Relaxed structures: Pnnm Bi2O2S(110) on F-43m GaAs(100)

2 cells of Bi2O2S(110) on 6 of GaAs(100), with [001] along [01-1]; the film is strained by +4.2% and −4.4% in the plane and +0.5% along its normal. The learned potential PET-MAD placed the film on the substrate, for up to three pairs of terminations. DFT then relaxed up to 6 Å on each side of the interface, with the rest of the substrate held and the rest of the film rigid, and the same atoms of each slab alone.

The strained slab of Pnnm Bi2O2S(110) alone (48 Bi, 48 O and 24 S atoms), relaxed in r2SCAN+rVV10:
120
Lattice="0 7.9899 0 -11.9848 -3.9949 0 0 0 34.56" pbc="T T F"
O -9.528 -1.966 6.839
Bi -8.204 0.331 6.798
O -9.527 2.029 6.84
Bi -8.204 4.326 6.798
Bi -2.349 2.263 7.088
Bi -2.348 6.257 7.087
O -3.535 0.046 7.285
O -3.537 4.041 7.284
S -6.51 -2.108 8.021
S -0.494 -0.097 8.034
S -6.51 1.887 8.021
S -0.493 3.898 8.034
O -9.17 0.043 8.687
O -9.17 4.037 8.687
Bi -10.385 -1.831 8.787
Bi -10.386 2.164 8.787
O -3.132 2.051 9.078
O -3.131 6.046 9.078
Bi -4.238 0.122 9.338
Bi -4.238 4.117 9.337
Bi -7.485 0.26 10.335
Bi -7.485 4.255 10.335
O -8.758 -1.947 10.614
O -8.758 2.048 10.614
Bi -1.426 2.177 10.829
Bi -1.426 6.172 10.829
O -2.667 0.053 10.992
O -2.667 4.048 10.992
S -5.565 1.935 11.731
S -5.565 5.929 11.731
S -11.469 -0.001 11.784
S -11.469 3.994 11.784
O -8.3 0.069 12.431
O -8.3 4.064 12.431
Bi -9.478 -1.899 12.683
Bi -9.478 2.096 12.683
O -2.164 2.072 12.899
O -2.164 6.067 12.899
Bi -3.279 0.141 13.354
Bi -3.279 4.136 13.354
Bi -6.574 0.13 13.809
Bi -6.574 4.125 13.809
O -7.699 -1.933 14.279
O -7.699 2.062 14.279
Bi -0.368 2.119 14.49
Bi -0.368 6.114 14.49
O -1.558 0.079 14.752
O -1.558 4.074 14.752
S -10.358 0.046 15.443
S -4.364 1.994 15.445
S -10.358 4.041 15.443
S -4.364 5.989 15.445
O -7.157 0.069 16.131
O -7.157 4.064 16.131
Bi -8.335 -1.899 16.383
Bi -8.335 2.096 16.383
O -1.021 2.072 16.599
O -1.021 6.067 16.599
Bi -2.136 0.141 17.053
Bi -2.136 4.136 17.053
Bi -5.432 0.13 17.509
Bi -5.432 4.125 17.509
O -6.556 -1.933 17.978
O -6.556 2.062 17.978
Bi -11.21 -1.876 18.19
Bi -11.21 2.119 18.19
O -0.415 0.079 18.451
O -0.415 4.074 18.451
S -9.215 0.046 19.142
S -3.221 1.994 19.144
S -9.215 4.041 19.142
S -3.221 5.989 19.144
O -6.014 0.069 19.83
O -6.014 4.064 19.83
Bi -7.192 -1.899 20.082
Bi -7.192 2.096 20.082
O -11.863 -1.923 20.298
O -11.863 2.072 20.298
Bi -0.993 0.141 20.752
Bi -0.993 4.136 20.752
Bi -4.289 0.13 21.208
Bi -4.289 4.125 21.208
O -5.414 2.062 21.677
O -5.414 6.057 21.677
Bi -10.067 -1.876 21.889
Bi -10.067 2.119 21.889
O -11.257 0.079 22.15
O -11.257 4.074 22.15
S -8.072 0.046 22.842
S -2.079 1.994 22.843
S -8.072 4.041 22.842
S -2.079 5.989 22.843
O -4.908 0.066 23.575
O -4.908 4.061 23.575
Bi -6.136 -1.853 23.757
Bi -6.136 2.142 23.757
O -10.818 -1.918 23.947
O -10.818 2.077 23.947
Bi -0.095 0.284 24.242
Bi -0.095 4.279 24.242
Bi -3.328 0.132 25.218
Bi -3.328 4.127 25.218
O -4.448 2.065 25.488
O -4.448 6.059 25.488
Bi -9.168 -1.798 25.772
Bi -9.168 2.197 25.772
O -10.408 0.072 25.871
O -10.408 4.067 25.871
S -7.101 -0.076 26.527
S -1.083 1.908 26.525
S -7.101 3.919 26.527
S -1.083 5.903 26.525
O -4.044 0.061 27.283
O -4.044 4.056 27.283
Bi -5.234 -1.707 27.482
Bi -5.234 2.288 27.482
O -10.039 -1.928 27.723
O -10.039 2.067 27.723
Bi -11.363 -3.615 27.766
Bi -11.363 0.38 27.766

The interface (48 As, 48 Bi, 48 Ga, 48 O and 24 S atoms), relaxed in r2SCAN+rVV10:
216
Lattice="0 7.9899 0 -11.9848 -3.9949 0 0 0 60.48" pbc="T T F"
As -7.987 -2.018 7.058
As -11.982 1.977 7.058
As -3.993 1.977 7.058
Ga -9.488 -2.001 8.843
Ga -6.496 -2.001 8.85
Ga -10.491 1.994 8.85
Ga -5.493 1.994 8.843
Ga -2.501 1.994 8.85
Ga -1.498 5.989 8.843
As -9.986 -0.004 10.171
As -5.993 -0.001 10.169
As -1.997 -0.004 10.171
As -9.988 3.994 10.169
As -5.992 3.991 10.171
As -1.998 3.994 10.169
Ga -7.99 0.022 11.603
Ga -3.996 -0.021 11.602
Ga 0 0.022 11.603
Ga -7.991 3.974 11.602
Ga -3.995 4.017 11.603
Ga -0.001 3.974 11.602
As -7.99 -1.998 13.017
As -7.99 1.998 13.017
As -3.995 1.998 13.017
As 0 1.998 13.017
As -3.995 5.992 13.017
As 0 5.992 13.017
Ga -9.987 -1.998 14.43
Ga -5.992 -1.997 14.43
Ga -9.987 1.997 14.43
Ga -5.992 1.998 14.43
Ga -1.997 1.998 14.43
Ga -1.997 5.992 14.43
As -9.987 0 15.842
As -5.992 0 15.842
As -1.997 0 15.842
As -9.987 3.995 15.842
As -5.992 3.995 15.842
As -1.997 3.995 15.842
Ga -7.99 0 17.255
Ga -3.995 0 17.255
Ga 0 0 17.255
Ga -7.99 3.995 17.255
Ga -3.995 3.995 17.255
Ga 0 3.995 17.255
As -7.99 -1.998 18.667
As -7.99 1.998 18.667
As -3.995 1.998 18.667
As 0 1.998 18.667
As -3.995 5.992 18.667
As 0 5.992 18.667
Ga -9.987 -1.998 20.08
Ga -5.992 -1.997 20.08
Ga -9.987 1.997 20.08
Ga -5.992 1.998 20.08
Ga -1.997 1.998 20.08
Ga -1.997 5.992 20.08
As -9.987 0 21.492
As -5.992 0 21.492
As -1.997 0 21.492
As -9.987 3.995 21.492
As -5.992 3.995 21.492
As -1.997 3.995 21.492
Ga -7.99 0 22.904
Ga -3.995 0 22.904
Ga 0 0 22.904
Ga -7.99 3.995 22.904
Ga -3.995 3.995 22.904
Ga 0 3.995 22.904
As -7.971 -1.996 24.307
As -7.95 1.997 24.324
As -4.007 1.998 24.313
As -0.009 2 24.305
As -0.024 5.992 24.312
As -3.986 5.994 24.374
Ga -9.974 -1.986 25.687
Ga -9.99 1.996 25.667
Ga -2.018 2.002 25.716
Ga -6.02 -1.994 25.787
Ga -5.956 1.999 25.792
Ga -1.962 5.997 25.816
As -9.997 0.015 27.079
As -9.997 3.992 27.058
As -2.002 0.063 27.215
As -2.013 3.943 27.215
As -6.001 0 27.26
As -6.006 4 27.256
Ga -11.92 -3.473 28.462
Ga -11.939 -0.5 28.474
Ga -8.084 0.489 28.514
Ga -8.095 3.52 28.498
Ga -3.972 -0.541 28.568
Ga -3.987 4.544 28.573
As -11.155 -1.986 30.117
As -8.677 2.011 30.207
As -3.495 5.997 30.359
Bi -6.525 2.204 32.407
Bi -6.316 -1.799 32.483
O -7.695 0.187 32.528
O -7.789 4.014 32.484
Bi -0.659 0.377 32.721
Bi -0.648 4.335 32.734
O -1.855 6.118 32.929
O -1.834 2.165 32.957
S -10.738 -2.002 33.606
S -4.736 -0.053 33.66
S -10.758 1.996 33.664
S -4.798 4.168 33.658
O -7.459 -1.886 34.34
Bi -8.628 0.199 34.433
O -7.445 2.123 34.383
Bi -8.655 4.188 34.414
O -1.427 0.165 34.751
O -1.401 4.149 34.752
Bi -2.501 2.215 35.032
Bi -2.552 6.204 34.974
Bi -5.78 -1.722 35.978
Bi -5.781 2.297 35.984
O -7.019 0.145 36.253
O -7.023 4.131 36.263
Bi -11.701 -3.761 36.466
Bi -11.679 0.286 36.471
O -0.936 2.142 36.635
O -0.925 6.152 36.659
S -9.738 -1.899 37.434
S -3.841 0.058 37.393
S -9.741 2.099 37.446
S -3.837 4.046 37.398
O -6.572 -1.839 38.076
O -6.572 2.156 38.076
Bi -7.75 0.188 38.328
Bi -7.75 4.183 38.328
O -0.436 0.164 38.544
O -0.436 4.159 38.544
Bi -1.551 2.228 38.998
Bi -1.551 6.223 38.998
Bi -4.847 2.216 39.454
Bi -4.847 6.211 39.454
O -5.972 0.153 39.923
O -5.972 4.148 39.923
Bi -10.625 0.21 40.135
Bi -10.625 4.205 40.135
O -11.815 -1.829 40.396
O -11.815 2.166 40.396
S -8.63 -1.862 41.087
S -2.637 0.085 41.089
S -8.63 2.133 41.087
S -2.637 4.08 41.089
O -5.43 2.156 41.775
O -5.43 6.151 41.775
Bi -6.607 0.188 42.027
Bi -6.607 4.183 42.027
O -11.278 0.164 42.243
O -11.278 4.159 42.243
Bi -0.408 2.228 42.697
Bi -0.408 6.223 42.697
Bi -3.704 2.216 43.153
Bi -3.704 6.211 43.153
O -4.829 0.153 43.622
O -4.829 4.148 43.622
Bi -9.482 0.21 43.834
Bi -9.482 4.205 43.834
O -10.672 -1.829 44.095
O -10.672 2.166 44.095
S -7.487 -1.862 44.787
S -1.494 0.085 44.788
S -7.487 2.133 44.787
S -1.494 4.08 44.788
O -4.287 2.156 45.474
O -4.287 6.151 45.474
Bi -5.465 0.188 45.726
Bi -5.465 4.183 45.726
O -10.136 0.164 45.942
O -10.136 4.159 45.942
Bi -11.25 -1.767 46.397
Bi -11.25 2.228 46.397
Bi -2.561 2.216 46.852
Bi -2.561 6.211 46.852
O -3.686 0.153 47.322
O -3.686 4.148 47.322
Bi -8.34 0.21 47.533
Bi -8.34 4.205 47.533
O -9.53 -1.829 47.794
O -9.53 2.166 47.794
S -6.344 -1.862 48.486
S -0.351 0.085 48.488
S -6.344 2.133 48.486
S -0.351 4.08 48.488
O -3.18 2.153 49.22
O -3.18 6.148 49.22
Bi -4.408 0.233 49.401
Bi -4.408 4.228 49.401
O -9.09 0.168 49.591
O -9.09 4.163 49.591
Bi -10.352 -1.624 49.886
Bi -10.352 2.371 49.886
Bi -1.601 2.219 50.863
Bi -1.601 6.214 50.863
O -2.721 0.156 51.133
O -2.721 4.151 51.133
Bi -7.44 0.289 51.416
Bi -7.44 4.284 51.416
O -8.68 -1.837 51.515
O -8.68 2.158 51.515
S -11.341 0 52.17
S -5.373 2.01 52.172
S -11.341 3.995 52.17
S -5.373 6.005 52.172
O -2.316 2.147 52.927
O -2.316 6.142 52.927
Bi -3.506 0.38 53.126
Bi -3.506 4.375 53.126
Bi -9.635 -1.528 53.41
O -8.311 0.159 53.367
Bi -9.635 2.467 53.41
O -8.311 4.154 53.367
